Relaxed structures from a DFT study of these cases:
- Sn on Ga's site with added H near the interface of amorphous Al2O3 on amorphous InGaZnO4
- Sn on Ga's site near the interface of amorphous Al2O3 on amorphous InGaZnO4

They can include metastable forms and reference structures, such as a clean host or a free molecule. Learned potentials proposed many of the starting structures, and made any amorphous part.

A periodic cell (Al52Ga19In20O158SnZn20, net moment 1 μB), relaxed in HSE06:
270
Lattice="11 0 0 0 11 0 0 0 25.6374" pbc="T T T"
O 0.275 9.906 0.232
Ga 8.304 3.782 0.293
O 7.612 9.469 0.254
Zn 6.947 0.27 0.468
In 2.602 3.96 0.502
Zn 3.597 0.575 0.589
O 5.686 7.252 0.719
Ga 5.699 5.327 1.063
O 8.984 5.356 1.055
In 10.97 6.12 1.141
In 3.54 7.515 1.139
O 1.384 7.715 1.137
In 9.438 9.059 1.125
O 5.9 3.255 1.153
O 3.85 5.411 1.327
O 3.401 9.783 1.438
O 3.094 2.206 1.593
O 9.07 2.681 1.569
Zn 10.989 2.849 1.633
O 0.439 0.925 1.73
Zn 1.528 9.674 1.793
O 5.772 0.369 2.027
O 0.918 4.449 2.194
Ga 5.915 2.108 2.534
O 9.785 7.494 2.573
O 8.946 10.425 2.689
O 6.376 5.601 2.857
Zn 8.491 5.807 2.917
In 4.626 9.987 3.123
Ga 10.505 0.255 3.156
O 4.208 7.858 3.256
Ga 2.966 1.972 3.393
Zn 8.874 2.812 3.495
O 0.6 9.691 3.547
O 7.197 1.926 3.827
O 4.691 2.637 3.847
O 1.256 6.688 3.784
O 3.199 0.246 4.002
Zn 5 4.675 3.997
Ga 1.396 4.8 3.965
Ga 10.939 7.925 3.972
O 9.198 4.534 4.222
In 6.125 7.386 4.151
O 1.743 2.873 4.349
O 6.224 9.477 4.334
O 10.091 1.486 4.414
In 7.73 10.946 4.468
O 3.219 5.113 4.631
Zn 2.992 7.102 4.64
Zn 1.943 10.194 4.929
O 7.96 6.969 4.993
Ga 5.736 2.335 5.51
O 6.148 4.155 5.516
Zn 0.115 2.659 5.654
O 0.723 4.655 5.769
O 10.787 7.977 5.813
In 8.136 5.008 5.891
O 5.131 6.745 5.945
O 2.679 8.627 5.892
O 8.967 10.119 5.919
O 6.763 0.96 6.124
In 2.739 3.929 6.355
O 4.139 2.231 6.556
O 1.035 10.717 6.639
In 8.697 8.192 6.659
Zn 0.099 6.125 6.781
In 4.619 8.415 6.939
Zn 2.748 0.853 7.131
O 9.768 2.372 7.209
O 1.489 2.461 7.217
In 10.011 0.258 7.321
Zn 5.597 5.28 7.342
Sn 1.077 8.798 7.332
O 9.25 6.235 7.353
O 4.379 10.43 7.357
O 7.399 4.347 7.748
O 6.835 8.744 7.7
O 1.54 6.946 7.812
In 6.454 10.884 7.86
O 3.962 4.418 7.982
O 10.241 8.887 8.362
In 8.068 2.531 8.536
Ga 4.36 2.65 8.526
O 8.376 0.29 8.655
O 6.045 1.891 8.708
In 0.228 2.992 8.819
Zn 8.381 5.521 9.011
O 4.286 8.24 9.018
O 3.3 1.078 9.098
O 2.024 9.566 9.107
Ga 3.906 10.116 9.215
O 5.958 6.031 9.258
O 10.894 0.932 9.384
O 9.43 3.862 9.627
Zn 2.219 7.44 9.574
In 6.338 8.104 9.701
Zn 1.614 0.317 9.968
O 1.609 3.885 10.036
Ga 10.023 7.982 10.026
O 5.642 10.376 9.984
O 8.311 7.144 10.18
Ga 4.701 5.233 10.34
O 4.466 3.365 10.368
O 0.442 6.971 10.539
In 9.327 0.257 10.634
Zn 5.988 1.429 10.624
O 7.923 1.809 10.742
O 3.214 6.347 10.777
Ga 2.799 2.962 11.169
O 9.772 9.363 11.294
O 2.03 1.342 11.55
In 1.186 5.326 11.635
In 9.133 3.167 11.68
O 3.373 9.306 11.79
O 5.413 5.879 12.009
Zn 7.492 6.398 11.986
Ga 4.211 7.462 11.981
O 5.897 8.411 12.014
Zn 5.042 10.297 12.236
O 5.157 1.217 12.312
O 10.941 3.683 12.31
O 2.799 4.162 12.539
O 8.077 4.686 12.497
O 10.07 1.019 12.562
Ga 0.892 1.227 12.967
Ga 9.814 8.891 13.093
O 8.287 7.785 13.251
Ga 2.296 9.098 13.303
Zn 4.33 4.835 13.423
O 3.251 7.347 13.517
O 0.55 8.271 13.453
Ga 5.933 2.01 13.729
O 0.604 5.603 13.674
O 7.789 2.206 13.806
Ga 6.675 8.464 13.82
O 1.522 10.742 13.859
O 5.858 3.818 14.047
Al 0.054 3.995 14.109
Al 7.716 4.083 14.112
O 6.264 10.216 14.077
O 0.858 2.414 14.328
O 9.507 9.97 14.555
Al 0.643 6.979 14.673
In 9.288 1.08 14.773
O 9.412 3.842 14.866
O 7.434 5.591 15.089
O 3.085 9.231 15.098
O 5.719 7.616 15.249
O 4.111 5.693 15.34
Al 3.627 7.51 15.329
O 5.326 1.454 15.418
O 10.185 7.253 15.609
Al 1.915 10.442 15.608
Al 6.185 10.932 15.688
O 3.054 3.385 15.803
O 1.967 6.773 15.769
Al 5.798 5.713 15.856
O 0.668 4.248 16.029
Al 9.814 8.999 16.029
Al 1.378 2.503 16.066
Al 2.447 5.039 16.073
Al 8.625 6.508 16.07
O 7.831 0.317 16.228
O 2.217 0.987 16.299
O 8.171 8.271 16.349
Al 4.584 2.775 16.417
O 0.447 9.682 16.361
O 10.485 1.878 16.467
Al 9.78 3.574 16.675
O 5.716 4.125 16.806
O 5.52 9.756 16.804
Al 6.501 8.23 16.947
O 8.049 2.833 17.249
O 8.921 5.162 17.212
O 3.948 7.669 17.289
O 6.646 6.407 17.387
Al 7.262 4.353 17.634
O 2.716 10.174 17.709
Al 7.889 1.17 17.774
O 2.504 5.205 17.845
Al 4.171 9.316 17.845
O 4.266 1.951 17.927
O 1.516 2.586 18.039
Al 2.615 1.058 18.134
Al 0.972 9.597 18.072
Al 2.709 6.878 18.312
O 10.312 3.53 18.491
O 1.359 7.959 18.542
O 6.47 0.557 18.636
Al 10.873 1.804 18.642
Al 1.142 4.309 18.643
O 10.184 9.113 18.563
O 6.73 8.515 18.72
O 0.851 0.219 18.824
O 9.309 0.837 18.761
O 0.116 5.762 18.888
Al 9.452 5.073 19.205
Al 7.2 6.807 19.161
O 7.459 4.772 19.341
O 8.94 6.856 19.325
Al 10.692 7.458 19.27
Al 5.102 1.537 19.461
O 4.539 9.364 19.629
Al 9.476 10.321 19.649
Al 6.367 9.993 19.787
O 3.314 0.909 19.878
O 3.445 6.759 19.925
O 1.876 4.253 20.336
O 0.448 1.936 20.436
O 5.976 2.834 20.431
O 5.941 6.417 20.358
O 7.985 10.184 20.491
Al 0.965 0.214 20.707
Al 4.83 7.787 20.737
Al 6.144 4.65 20.788
O 2.055 9.765 20.841
O 5.556 0.387 20.864
O 9.773 4.733 20.934
Al 3.735 10.494 20.915
Al 2.936 5.499 21.04
O 0.104 7.498 20.995
O 10.432 10.395 21.082
Al 1.296 3.015 21.472
O 6.182 8.816 21.453
O 4.366 4.613 21.628
Al 6.596 1.701 21.798
Al 0.046 5.809 21.802
Al 1.658 8.185 21.771
O 3.604 8.227 22.017
O 1.81 6.29 22.141
Al 7.591 9.633 22.118
O 8.27 2.374 22.224
O 7.191 4.891 22.292
Al 8.875 4.234 22.382
O 0.996 0.492 22.513
O 2.693 2.481 22.5
O 0.432 3.99 22.631
O 3.844 10.934 22.713
Al 4.138 3.411 22.907
Al 10.605 10.255 22.864
O 6.978 0.122 22.969
O 9.051 9.09 22.98
O 5.626 2.482 23.085
O 9.772 5.971 23.074
Al 2.465 0.869 23.282
O 0.76 8.872 23.272
O 5.038 6.46 23.648
Al 6.591 5.788 23.702
Al 4.135 7.912 23.652
Al 5.336 10.821 23.658
Al 8.733 1.765 23.835
Al 9.277 7.487 23.773
O 9.995 0.542 24.161
O 9.321 3.568 24.184
O 7.578 7.191 24.21
O 5.364 9.141 24.245
Al 0.114 3.916 24.326
O 4.072 3.521 24.674
O 2.816 8.016 24.775
O 2.141 0.537 24.935
Al 5.727 2.684 24.976
Al 1.042 8.396 25.009
O 5.184 0.861 25.084
O 7.509 1.978 25.117
O 6.707 4.648 25.089
O 1.019 5.111 25.222
O 10.273 7.666 25.233
Al 6.553 8.242 25.218
O 0.554 2.553 25.336
Al 0.444 0.731 25.489

A periodic cell (Al52Ga20In20O158Zn20), relaxed in r2SCAN:
270
Lattice="11 0 0 0 11 0 0 0 25.6374" pbc="T T T"
Ga 8.298 3.784 0.309
O 7.604 9.487 0.267
O 0.291 9.916 0.251
Zn 6.952 0.288 0.512
In 2.581 3.947 0.524
Zn 3.605 0.566 0.619
O 5.696 7.239 0.742
Ga 5.697 5.314 1.09
O 8.969 5.357 1.088
In 9.44 9.078 1.131
O 5.894 3.26 1.171
In 10.969 6.13 1.191
In 3.543 7.506 1.157
O 1.386 7.726 1.161
O 3.845 5.395 1.363
O 3.404 9.779 1.46
O 3.108 2.192 1.62
O 9.063 2.655 1.566
Zn 10.973 2.85 1.662
O 0.45 0.939 1.752
Zn 1.534 9.672 1.827
O 5.759 0.368 2.063
O 0.919 4.428 2.21
Ga 5.881 2.116 2.557
O 9.76 7.509 2.584
O 8.928 10.456 2.681
O 6.373 5.587 2.886
Zn 8.478 5.833 2.949
Ga 10.503 0.257 3.169
In 4.602 9.981 3.176
O 4.214 7.836 3.267
Ga 2.935 1.96 3.42
Zn 8.867 2.827 3.485
O 0.582 9.694 3.558
O 7.184 1.961 3.84
O 1.201 6.661 3.754
O 4.66 2.643 3.876
O 3.149 0.236 4.036
Zn 4.973 4.689 4.013
Ga 1.349 4.784 4
Ga 10.907 7.929 4.003
O 9.245 4.535 4.214
In 6.121 7.384 4.188
O 10.055 1.487 4.417
O 1.704 2.863 4.373
O 6.23 9.483 4.363
In 7.738 10.975 4.48
O 3.192 5.118 4.644
Zn 2.934 7.1 4.614
O 7.989 6.953 4.968
Zn 1.906 10.16 4.989
Ga 5.728 2.344 5.523
O 6.149 4.165 5.519
Zn 0.096 2.615 5.68
O 0.707 4.656 5.827
O 10.788 7.991 5.823
O 2.707 8.601 5.818
In 8.179 4.998 5.897
O 8.966 10.128 5.918
O 5.164 6.726 5.985
O 6.763 0.973 6.139
In 2.724 3.916 6.377
O 4.126 2.218 6.564
In 8.736 8.192 6.663
O 1.058 10.61 6.714
Zn 0.163 6.206 6.799
In 4.497 8.369 6.959
Zn 2.737 0.782 7.163
O 9.783 2.296 7.216
O 1.491 2.401 7.21
Zn 5.622 5.263 7.328
Ga 1.046 8.799 7.335
In 10.061 0.143 7.399
O 9.278 6.225 7.362
O 4.355 10.409 7.39
O 7.422 4.322 7.739
O 6.852 8.726 7.688
O 1.568 7.094 7.774
In 6.434 10.85 7.854
O 3.972 4.426 8.004
O 10.257 8.92 8.33
In 8.072 2.489 8.512
Ga 4.35 2.63 8.518
O 8.359 0.249 8.671
O 6.04 1.876 8.691
In 0.232 2.963 8.813
Zn 8.392 5.505 9.009
O 3.296 1.093 9.12
O 4.307 8.219 9.059
O 5.978 6.004 9.228
O 2.034 9.567 9.154
Ga 3.887 10.094 9.272
O 10.883 0.918 9.421
O 9.436 3.851 9.61
Zn 2.172 7.518 9.555
In 6.36 8.087 9.675
Zn 1.601 0.264 9.988
O 1.638 3.875 9.998
Ga 10.028 8.002 9.969
O 5.648 10.38 10
O 8.318 7.143 10.153
Ga 4.663 5.232 10.269
O 4.487 3.352 10.364
O 0.414 6.964 10.503
In 9.285 0.251 10.648
Zn 5.95 1.468 10.61
O 7.89 1.82 10.734
O 3.171 6.35 10.733
Ga 2.812 2.938 11.148
O 9.768 9.356 11.272
O 2.026 1.329 11.537
In 1.204 5.33 11.593
In 9.135 3.164 11.665
O 3.404 9.322 11.753
Ga 4.209 7.458 11.93
O 5.394 5.872 11.955
Zn 7.47 6.402 11.953
O 5.923 8.392 11.986
Zn 5.091 10.293 12.198
O 5.127 1.22 12.298
O 10.96 3.669 12.282
O 2.799 4.142 12.524
O 8.084 4.705 12.472
O 10.053 1.026 12.554
Ga 0.883 1.235 12.945
Ga 9.823 8.88 13.067
O 8.302 7.764 13.235
Ga 2.315 9.116 13.266
Zn 4.327 4.843 13.386
O 0.568 8.276 13.412
O 3.26 7.356 13.479
O 0.613 5.604 13.642
Ga 5.922 2.023 13.701
O 7.782 2.215 13.778
Ga 6.689 8.454 13.799
O 1.519 10.747 13.834
O 5.854 3.833 14.017
O 6.28 10.214 14.042
Al 0.059 3.998 14.084
Al 7.715 4.094 14.086
O 0.845 2.407 14.319
O 9.51 9.967 14.525
Al 0.657 6.986 14.636
In 9.296 1.09 14.754
O 9.414 3.84 14.842
O 7.435 5.6 15.066
O 3.099 9.245 15.072
O 5.718 7.623 15.229
O 4.112 5.699 15.312
Al 3.638 7.52 15.301
O 5.329 1.457 15.396
O 10.2 7.259 15.578
Al 1.918 10.45 15.582
O 1.975 6.787 15.741
Al 6.191 10.933 15.657
O 3.053 3.389 15.784
Al 5.798 5.719 15.838
O 0.668 4.256 16.01
Al 8.643 6.509 16.035
Al 9.819 9.007 16.007
Al 1.381 2.507 16.055
Al 2.451 5.049 16.052
O 7.839 0.312 16.211
O 2.223 0.99 16.285
O 8.178 8.271 16.327
O 0.452 9.692 16.346
Al 4.585 2.776 16.399
O 10.494 1.883 16.47
Al 9.783 3.583 16.662
O 5.717 4.128 16.785
O 5.526 9.764 16.785
Al 6.511 8.237 16.935
O 8.049 2.834 17.231
O 8.922 5.17 17.192
O 3.955 7.676 17.277
O 6.636 6.414 17.379
Al 7.261 4.356 17.623
O 2.725 10.18 17.708
Al 7.892 1.17 17.761
O 2.51 5.213 17.829
Al 4.181 9.323 17.838
O 4.272 1.956 17.915
O 1.522 2.594 18.032
Al 2.619 1.062 18.127
Al 0.976 9.606 18.061
Al 2.719 6.885 18.307
O 10.31 3.535 18.484
O 1.364 7.965 18.53
O 6.473 0.559 18.628
Al 10.872 1.809 18.637
Al 1.152 4.317 18.64
O 10.187 9.121 18.561
O 6.75 8.531 18.71
O 0.856 0.227 18.821
O 9.307 0.84 18.76
O 0.12 5.767 18.881
Al 9.456 5.074 19.206
Al 7.203 6.817 19.151
O 7.467 4.772 19.333
O 8.943 6.861 19.326
Al 10.697 7.464 19.265
Al 5.107 1.548 19.455
O 4.548 9.366 19.628
Al 9.474 10.324 19.654
Al 6.375 10.001 19.783
O 3.317 0.921 19.878
O 3.442 6.765 19.926
O 1.878 4.257 20.337
O 5.942 6.422 20.348
O 0.443 1.943 20.439
O 5.984 2.838 20.432
O 7.985 10.193 20.505
Al 0.969 0.221 20.709
Al 4.83 7.789 20.742
Al 6.15 4.656 20.785
O 2.064 9.773 20.844
O 5.558 0.39 20.862
O 9.779 4.737 20.938
Al 3.745 10.507 20.919
Al 2.938 5.503 21.045
O 0.112 7.505 20.994
O 10.437 10.396 21.086
Al 1.294 3.02 21.479
O 6.185 8.808 21.465
O 4.372 4.619 21.628
Al 6.595 1.7 21.808
Al 0.048 5.817 21.813
Al 1.665 8.192 21.779
O 3.607 8.226 22.027
Al 7.591 9.633 22.131
O 8.274 2.372 22.237
O 1.815 6.292 22.155
O 7.196 4.896 22.293
Al 8.879 4.23 22.387
O 1.002 0.498 22.522
O 2.697 2.488 22.503
O 0.432 3.993 22.646
O 3.853 10.937 22.724
Al 4.137 3.425 22.919
Al 10.61 10.261 22.873
O 6.972 0.121 22.983
O 9.055 9.096 22.996
O 5.627 2.492 23.095
O 9.775 5.977 23.086
Al 2.474 0.877 23.295
O 0.767 8.877 23.284
Al 6.593 5.786 23.712
O 5.03 6.442 23.658
Al 4.134 7.901 23.664
Al 5.335 10.814 23.689
Al 9.275 7.491 23.791
Al 8.736 1.765 23.855
O 10.005 0.549 24.184
O 9.322 3.571 24.202
O 7.576 7.191 24.23
Al 0.114 3.936 24.345
O 5.358 9.131 24.268
O 4.064 3.522 24.691
O 2.815 8.01 24.789
O 2.155 0.544 24.952
Al 5.722 2.689 24.987
Al 1.045 8.396 25.026
O 5.184 0.864 25.11
O 7.503 1.977 25.133
O 6.705 4.638 25.094
O 1.008 5.146 25.239
Al 6.554 8.244 25.244
O 10.271 7.673 25.253
O 0.578 2.573 25.36
Al 0.458 0.741 25.51

A periodic cell (Al52Ga19HIn20O158SnZn20, charge +2), relaxed in r2SCAN:
271
Lattice="11 0 0 0 11 0 0 0 25.6374" pbc="T T T"
Ga 8.3 3.751 0.324
O 7.572 9.442 0.273
O 0.264 9.902 0.265
Zn 6.978 0.249 0.538
In 2.578 3.929 0.496
Zn 3.53 0.546 0.565
O 5.665 7.251 0.803
Ga 5.694 5.316 1.065
O 8.954 5.326 1.134
In 9.418 9.035 1.085
O 5.879 3.204 1.171
In 10.933 6.109 1.152
In 3.499 7.453 1.171
O 1.351 7.706 1.194
O 3.845 5.35 1.381
O 3.35 9.801 1.475
O 3.123 2.162 1.609
O 9.078 2.639 1.613
Zn 10.992 2.872 1.668
O 0.433 0.943 1.78
Zn 1.477 9.647 1.828
O 0.921 4.47 2.224
O 5.956 0.236 2.299
Ga 5.859 2.076 2.542
O 8.87 10.504 2.547
O 9.739 7.51 2.608
O 6.373 5.553 2.865
Zn 8.485 5.819 2.996
Ga 10.422 0.26 3.14
In 4.475 9.925 3.196
O 4.102 7.795 3.3
Ga 2.944 1.968 3.401
Zn 8.859 2.853 3.503
O 0.516 9.713 3.57
O 7.172 2.001 3.853
O 4.672 2.622 3.873
Zn 4.968 4.636 3.943
O 1.207 6.709 3.91
Ga 1.411 4.833 3.987
Ga 10.869 7.946 4.018
O 3.145 0.277 4.115
In 7.444 10.828 4.143
In 6.04 7.293 4.172
O 1.712 2.89 4.332
O 9.315 4.522 4.27
O 10.044 1.434 4.511
O 5.967 9.389 4.545
O 3.225 5.114 4.633
Zn 2.933 7.125 4.778
O 7.914 6.904 4.978
Zn 1.813 10.261 4.953
Ga 5.932 2.385 5.479
O 6.199 4.226 5.478
O 8.789 9.928 5.495
Zn 0.156 2.759 5.607
O 0.828 4.647 5.883
In 8.194 4.952 5.94
O 10.745 8.014 5.865
O 5.003 6.743 5.977
O 2.579 8.778 5.955
O 7.002 0.982 6.114
In 2.821 3.868 6.346
In 9.418 0.581 6.522
O 0.576 10.778 6.523
O 4.366 2.313 6.556
In 8.671 8.171 6.658
Zn 0.106 6.143 6.793
In 4.621 8.48 6.911
H 0.94 0.585 6.987
Zn 3.157 0.907 7.126
O 1.592 2.182 7.123
O 9.783 2.599 7.094
Zn 5.598 5.319 7.351
O 9.258 6.201 7.357
Sn 0.97 8.873 7.432
O 4.448 10.478 7.354
O 1.572 6.996 7.734
O 6.846 8.737 7.69
O 7.365 4.338 7.791
In 6.506 10.898 7.864
O 3.966 4.437 7.997
O 8.514 0.344 8.42
O 10.171 8.779 8.412
In 8.133 2.561 8.613
Ga 4.497 2.735 8.613
O 6.127 1.879 8.739
In 0.284 3.013 8.773
O 4.244 8.255 8.995
O 2.021 9.79 8.955
O 3.463 1.14 9.146
Zn 8.388 5.504 9.051
O 5.985 6.077 9.241
Ga 3.92 10.109 9.295
O 10.996 1.081 9.45
Zn 2.345 7.173 9.434
O 9.484 3.87 9.655
In 6.362 8.13 9.737
Zn 1.709 0.476 9.946
O 5.748 10.332 9.896
O 1.702 3.908 9.968
Ga 10.056 7.896 10.068
O 8.33 7.107 10.209
O 4.577 3.42 10.42
Ga 4.832 5.261 10.421
In 9.466 0.176 10.458
O 0.525 6.906 10.458
Zn 6.082 1.293 10.639
O 8.005 1.681 10.67
O 3.312 6.336 10.787
Ga 2.878 3.007 11.17
O 9.811 9.324 11.269
O 2.159 1.381 11.578
In 1.178 5.304 11.647
In 9.193 3.005 11.742
O 3.404 9.368 11.703
Zn 7.595 6.372 12.034
Ga 4.261 7.503 11.967
O 5.92 8.476 11.994
O 5.512 5.929 12.062
O 5.181 1.213 12.286
O 0.027 3.603 12.31
Zn 5.007 10.312 12.41
O 10.105 0.979 12.47
O 2.825 4.203 12.548
O 8.164 4.633 12.451
Ga 0.909 1.268 12.908
Ga 9.84 8.954 13.1
O 8.328 7.806 13.238
Ga 2.297 9.118 13.241
Zn 4.36 4.857 13.442
O 0.564 8.279 13.41
O 3.262 7.39 13.465
O 0.509 5.618 13.643
Ga 5.974 2.013 13.703
O 7.841 2.188 13.727
Ga 6.716 8.465 13.822
O 1.538 10.761 13.792
O 5.902 3.82 13.995
Al 0.063 3.984 14.127
Al 7.748 4.091 14.082
O 6.261 10.219 14.075
O 0.786 2.349 14.359
O 9.528 9.991 14.581
Al 0.629 6.995 14.65
In 9.344 1.101 14.792
O 9.412 3.797 14.872
O 7.461 5.62 15.04
O 3.12 9.268 15.046
O 5.725 7.634 15.229
O 4.131 5.715 15.303
Al 3.64 7.541 15.302
O 5.347 1.47 15.388
Al 1.935 10.474 15.542
O 10.207 7.279 15.634
O 1.984 6.784 15.706
Al 6.197 10.946 15.692
O 3.068 3.397 15.766
Al 5.822 5.74 15.832
O 0.689 4.256 15.985
Al 1.397 2.507 16.072
Al 2.462 5.055 16.051
Al 8.641 6.528 16.06
Al 9.833 9.026 16.094
O 7.845 0.334 16.224
O 2.252 0.995 16.28
O 8.168 8.291 16.323
O 0.497 9.703 16.324
Al 4.596 2.785 16.395
O 10.507 1.882 16.531
Al 9.767 3.572 16.695
O 5.731 4.141 16.762
O 5.531 9.769 16.804
Al 6.515 8.247 16.948
O 8.919 5.168 17.198
O 8.048 2.837 17.261
O 3.948 7.682 17.277
O 6.653 6.421 17.373
Al 7.256 4.361 17.634
O 2.753 10.196 17.727
Al 7.891 1.173 17.783
O 2.51 5.219 17.825
O 4.292 1.972 17.916
Al 4.192 9.321 17.858
O 1.54 2.598 18.031
Al 1.011 9.617 18.034
Al 2.642 1.068 18.127
Al 2.721 6.887 18.319
O 10.324 3.542 18.495
O 1.369 7.979 18.533
O 10.168 9.12 18.47
O 6.471 0.557 18.645
Al 10.874 1.8 18.617
Al 1.161 4.316 18.649
O 6.744 8.527 18.724
O 0.86 0.218 18.814
O 9.306 0.834 18.771
O 0.13 5.772 18.883
Al 9.462 5.082 19.2
Al 7.204 6.814 19.164
Al 10.702 7.47 19.244
O 7.457 4.784 19.341
O 8.948 6.869 19.316
Al 5.112 1.555 19.462
Al 9.47 10.3 19.628
O 4.552 9.364 19.651
Al 6.375 10 19.793
O 3.335 0.935 19.881
O 3.438 6.76 19.94
O 1.879 4.25 20.347
O 0.44 1.929 20.426
O 5.943 6.425 20.371
O 5.979 2.841 20.458
O 7.99 10.177 20.509
Al 0.961 0.207 20.693
Al 6.151 4.658 20.797
Al 4.825 7.79 20.757
O 5.566 0.39 20.882
O 9.766 4.747 20.932
O 2.084 9.78 20.865
Al 3.757 10.526 20.925
O 0.11 7.514 20.981
Al 2.934 5.497 21.062
O 10.446 10.345 21.057
Al 1.277 3.007 21.471
O 6.176 8.808 21.497
O 4.372 4.622 21.668
Al 6.595 1.692 21.815
Al 0.033 5.825 21.794
Al 1.666 8.185 21.772
O 3.597 8.186 22.052
Al 7.589 9.628 22.137
O 1.791 6.277 22.162
O 8.27 2.366 22.251
O 7.192 4.877 22.316
Al 8.888 4.22 22.388
O 0.967 0.491 22.511
O 2.678 2.477 22.509
O 0.385 3.952 22.641
O 3.854 10.94 22.748
Al 4.132 3.392 22.919
Al 10.604 10.239 22.851
O 6.985 0.113 23.016
O 9.052 9.084 23.003
O 5.612 2.435 23.127
O 9.771 5.96 23.088
Al 2.444 0.859 23.274
O 0.765 8.868 23.288
Al 6.589 5.764 23.727
Al 4.115 7.888 23.688
Al 5.339 10.808 23.711
O 5.032 6.441 23.763
Al 9.259 7.473 23.778
Al 8.716 1.738 23.86
O 9.994 0.534 24.198
O 9.309 3.554 24.238
Al 0.101 3.915 24.34
O 7.572 7.167 24.255
O 5.328 9.125 24.29
O 4.061 3.481 24.699
O 2.797 7.995 24.825
O 2.103 0.522 24.93
Al 5.714 2.646 25.006
Al 1.03 8.387 25.02
O 6.7 4.626 25.13
O 5.204 0.808 25.201
O 7.507 1.953 25.168
O 1.003 5.126 25.232
O 10.264 7.646 25.246
Al 6.512 8.208 25.244
O 0.576 2.569 25.386
Al 0.415 0.732 25.504
